Relaxed structures: P-3m1 CaO2H2(0001) on Fm-3m MgO(100)

5 cells of CaO2H2(0001) on 6 of MgO(100), with [1-100] along [011]; the film is strained by −0.6% and −4.4% in the plane and +1.6% along its normal. The learned potential PET-MAD placed the film on the substrate, for up to three pairs of terminations. DFT then relaxed up to 6 Å on each side of the interface, with the rest of the substrate held and the rest of the film rigid, and the same atoms of each slab alone.

The interface (20 Ca, 40 H, 54 Mg and 94 O atoms), relaxed in r2SCAN+rVV10:
208
Lattice="-5.9181 0 0 -2.9591 -8.8772 0 0 0 50.4" pbc="T T F"
O -7.4 -7.398 6.751
O -4.441 -7.398 6.751
Mg -5.921 -5.918 6.767
Mg -2.962 -5.918 6.767
O -4.441 -4.439 6.751
O -1.482 -4.439 6.751
Mg -5.921 -2.959 6.767
Mg -2.962 -2.959 6.767
O -4.441 -1.48 6.751
O -1.482 -1.48 6.751
Mg -2.962 0 6.767
Mg -0.003 0 6.767
Mg -7.4 -7.398 8.856
Mg -4.441 -7.398 8.856
O -5.921 -5.919 8.874
O -2.962 -5.919 8.874
Mg -4.441 -4.439 8.856
Mg -1.482 -4.439 8.856
O -5.921 -2.96 8.874
O -2.962 -2.96 8.874
Mg -4.441 -1.48 8.856
Mg -1.482 -1.48 8.856
O -2.962 -0.001 8.874
O -0.003 -0.001 8.874
O -7.399 -7.398 10.967
O -4.44 -7.398 10.967
Mg -5.92 -5.918 10.95
Mg -2.961 -5.918 10.95
O -4.44 -4.439 10.967
O -1.481 -4.439 10.967
Mg -5.92 -2.959 10.95
Mg -2.961 -2.959 10.95
O -4.44 -1.48 10.967
O -1.481 -1.48 10.967
Mg -2.961 0 10.95
Mg -0.002 0 10.95
Mg -7.398 -7.398 13.05
Mg -4.439 -7.398 13.05
O -5.918 -5.918 13.05
O -2.959 -5.918 13.05
Mg -4.439 -4.439 13.05
Mg -1.48 -4.439 13.05
O -5.918 -2.959 13.05
O -2.959 -2.959 13.05
Mg -4.439 -1.48 13.05
Mg -1.48 -1.48 13.05
O -2.959 0 13.05
O 0 0 13.05
O -7.398 -7.398 15.142
O -4.439 -7.398 15.142
Mg -5.918 -5.918 15.142
Mg -2.959 -5.918 15.142
O -4.439 -4.439 15.142
O -1.48 -4.439 15.142
Mg -5.918 -2.959 15.142
Mg -2.959 -2.959 15.142
O -4.439 -1.48 15.142
O -1.48 -1.48 15.142
Mg -2.959 0 15.142
Mg 0 0 15.142
Mg -7.398 -7.398 17.235
Mg -4.439 -7.398 17.235
O -5.918 -5.918 17.235
O -2.959 -5.918 17.235
Mg -4.439 -4.439 17.235
Mg -1.48 -4.439 17.235
O -5.918 -2.959 17.235
O -2.959 -2.959 17.235
Mg -4.439 -1.48 17.235
Mg -1.48 -1.48 17.235
O -2.959 0 17.235
O 0 0 17.235
O -7.397 -7.398 19.331
O -4.436 -7.398 19.331
Mg -5.915 -5.917 19.332
Mg -2.959 -5.915 19.333
O -7.396 -4.437 19.334
O -4.436 -4.436 19.334
Mg -5.916 -2.96 19.335
Mg -2.957 -2.958 19.335
O -4.437 -1.481 19.334
O -1.477 -1.482 19.334
Mg -5.918 -0.002 19.333
Mg -2.956 -0.002 19.332
Mg -7.407 -7.397 21.416
Mg -4.426 -7.397 21.43
O -5.915 -5.915 21.421
O -2.958 -5.915 21.435
Mg -4.427 -4.434 21.436
Mg -1.481 -4.438 21.436
O -5.913 -2.961 21.443
O -2.954 -2.957 21.443
Mg -4.44 -1.48 21.436
Mg -1.468 -1.484 21.436
O -5.917 -0.002 21.435
O -2.956 -0.002 21.421
Mg -5.899 -8.87 23.476
O -7.404 -7.398 23.498
O -4.458 -7.397 23.528
Mg -5.9 -5.925 23.476
O -7.393 -4.457 23.539
O -4.441 -4.427 23.547
O -4.434 -1.461 23.538
O -1.482 -1.491 23.548
Mg -2.952 -8.853 23.58
Mg -2.952 -5.941 23.58
Mg -5.9 -2.958 23.561
Mg -2.941 -2.959 23.56
H -7.018 -7.397 25.061
H -3.944 -4.989 25.117
H -6.939 -4.122 25.148
H -3.98 -1.793 25.148
H -0.984 -0.926 25.117
O -3.428 -5.516 25.778
O -0.468 -0.398 25.777
O -6.442 -3.797 25.94
O -3.484 -2.116 25.942
O -6.585 -7.395 25.954
Ca -4.477 -7.396 26.746
Ca -7.461 -5.614 27.164
Ca -4.498 -3.837 27.156
Ca -1.539 -2.076 27.155
Ca -4.502 -0.299 27.165
O -2.591 -7.395 28.204
O -5.411 -5.687 28.195
O -2.452 -0.226 28.194
O -2.503 -3.848 28.333
O -5.463 -2.066 28.333
H -5.295 -8.874 29.123
H -2.901 -7.392 29.117
H -5.299 -5.923 29.123
H -2.488 -3.682 29.283
H -5.454 -2.233 29.283
H -6.678 -7.398 29.786
H -3.389 -5.462 29.769
H -6.392 -4.033 29.772
H -3.439 -1.886 29.771
H -0.426 -0.447 29.768
O -6.426 -7.395 30.716
O -3.467 -5.62 30.716
O -6.426 -3.844 30.716
O -3.467 -2.069 30.716
O -0.508 -0.293 30.716
Ca -4.43 -7.395 31.901
Ca -7.389 -5.619 31.901
Ca -4.43 -3.844 31.901
Ca -1.471 -2.069 31.901
Ca -4.43 -0.293 31.901
O -8.353 -7.397 33.084
O -5.394 -5.621 33.084
O -2.435 -3.846 33.084
O -5.394 -2.07 33.084
O -2.435 -0.295 33.084
H -8.364 -7.396 34.051
H -5.405 -5.621 34.051
H -2.446 -3.846 34.051
H -5.405 -2.07 34.051
H -2.446 -0.295 34.051
H -6.411 -7.394 34.555
H -3.453 -5.619 34.555
H -6.411 -3.843 34.555
H -3.452 -2.068 34.555
H -0.493 -0.292 34.555
O -6.426 -7.395 35.522
O -3.467 -5.62 35.522
O -6.426 -3.844 35.522
O -3.467 -2.069 35.522
O -0.508 -0.293 35.522
Ca -4.43 -7.395 36.706
Ca -7.389 -5.619 36.706
Ca -4.43 -3.844 36.706
Ca -1.471 -2.069 36.706
Ca -4.43 -0.293 36.706
O -8.353 -7.397 37.89
O -5.394 -5.621 37.89
O -2.435 -3.846 37.89
O -5.394 -2.07 37.89
O -2.435 -0.295 37.89
H -8.358 -7.395 38.852
H -5.399 -5.619 38.852
H -2.439 -3.844 38.852
H -5.399 -2.069 38.852
H -2.439 -0.293 38.852
H -6.404 -7.396 39.428
H -3.445 -5.621 39.428
H -6.404 -3.845 39.428
H -3.445 -2.07 39.428
H -0.485 -0.294 39.428
O -6.422 -7.395 40.388
O -3.462 -5.619 40.388
O -6.422 -3.844 40.388
O -3.462 -2.068 40.388
O -0.503 -0.293 40.388
Ca -4.418 -7.395 41.573
Ca -7.377 -5.619 41.573
Ca -4.418 -3.844 41.573
Ca -1.459 -2.069 41.573
Ca -4.418 -0.293 41.573
O -8.331 -7.397 42.741
O -5.372 -5.621 42.741
O -2.413 -3.846 42.741
O -5.372 -2.07 42.741
O -2.413 -0.295 42.741
H -8.342 -7.394 43.698
H -5.383 -5.619 43.698
H -2.424 -3.844 43.698
H -5.383 -2.068 43.698
H -2.424 -0.293 43.698

The strained slab of P-3m1 CaO2H2(0001) alone (20 Ca, 40 H and 40 O atoms), relaxed in r2SCAN+rVV10:
100
Lattice="-5.9181 0 0 -2.9591 -8.8772 0 0 0 32" pbc="T T F"
H -6.399 -7.392 6.614
H -3.439 -5.621 6.617
H -6.395 -3.85 6.615
H -3.448 -2.075 6.612
H -0.491 -0.293 6.612
O -6.441 -7.389 7.571
O -3.482 -5.615 7.574
O -6.44 -3.841 7.572
O -3.483 -2.066 7.57
O -0.525 -0.288 7.569
Ca -4.435 -7.391 8.742
Ca -7.394 -5.616 8.743
Ca -4.435 -3.841 8.744
Ca -1.477 -2.065 8.738
Ca -4.436 -0.29 8.737
O -8.352 -7.392 9.92
O -5.394 -5.616 9.923
O -2.433 -3.839 9.921
O -5.393 -2.064 9.919
O -2.434 -0.29 9.919
H -8.359 -7.405 10.883
H -5.395 -5.615 10.886
H -2.443 -3.838 10.884
H -5.418 -2.057 10.882
H -2.464 -0.299 10.882
H -6.404 -7.386 11.451
H -3.439 -5.623 11.451
H -6.406 -3.846 11.451
H -3.462 -2.075 11.451
H -0.509 -0.288 11.451
O -6.424 -7.393 12.414
O -3.465 -5.617 12.414
O -6.424 -3.842 12.414
O -3.465 -2.067 12.414
O -0.506 -0.291 12.414
Ca -4.428 -7.393 13.598
Ca -7.387 -5.617 13.598
Ca -4.428 -3.842 13.598
Ca -1.469 -2.066 13.598
Ca -4.428 -0.291 13.598
O -8.351 -7.394 14.782
O -5.392 -5.619 14.782
O -2.433 -3.844 14.782
O -5.392 -2.068 14.782
O -2.433 -0.293 14.782
H -8.363 -7.394 15.749
H -5.404 -5.619 15.749
H -2.445 -3.843 15.749
H -5.404 -2.068 15.749
H -2.445 -0.292 15.749
H -6.41 -7.392 16.252
H -3.451 -5.616 16.252
H -6.41 -3.841 16.252
H -3.451 -2.065 16.252
H -0.492 -0.29 16.252
O -6.424 -7.393 17.219
O -3.465 -5.617 17.219
O -6.424 -3.842 17.219
O -3.465 -2.067 17.219
O -0.506 -0.291 17.219
Ca -4.428 -7.393 18.404
Ca -7.387 -5.617 18.404
Ca -4.428 -3.842 18.404
Ca -1.469 -2.066 18.404
Ca -4.428 -0.291 18.404
O -8.351 -7.394 19.587
O -5.392 -5.619 19.587
O -2.433 -3.844 19.587
O -5.392 -2.068 19.587
O -2.433 -0.293 19.587
H -8.356 -7.393 20.549
H -5.397 -5.617 20.549
H -2.438 -3.842 20.549
H -5.397 -2.066 20.549
H -2.438 -0.291 20.549
H -6.402 -7.394 21.125
H -3.443 -5.618 21.125
H -6.402 -3.843 21.125
H -3.443 -2.067 21.125
H -0.484 -0.292 21.125
O -6.42 -7.393 22.086
O -3.461 -5.617 22.086
O -6.42 -3.842 22.086
O -3.461 -2.066 22.086
O -0.502 -0.291 22.086
Ca -4.416 -7.393 23.271
Ca -7.375 -5.617 23.271
Ca -4.416 -3.842 23.271
Ca -1.457 -2.066 23.271
Ca -4.416 -0.291 23.271
O -8.329 -7.394 24.439
O -5.37 -5.619 24.439
O -2.411 -3.844 24.439
O -5.37 -2.068 24.439
O -2.411 -0.293 24.439
H -8.341 -7.392 25.396
H -5.382 -5.617 25.396
H -2.423 -3.841 25.396
H -5.382 -2.066 25.396
H -2.423 -0.29 25.396
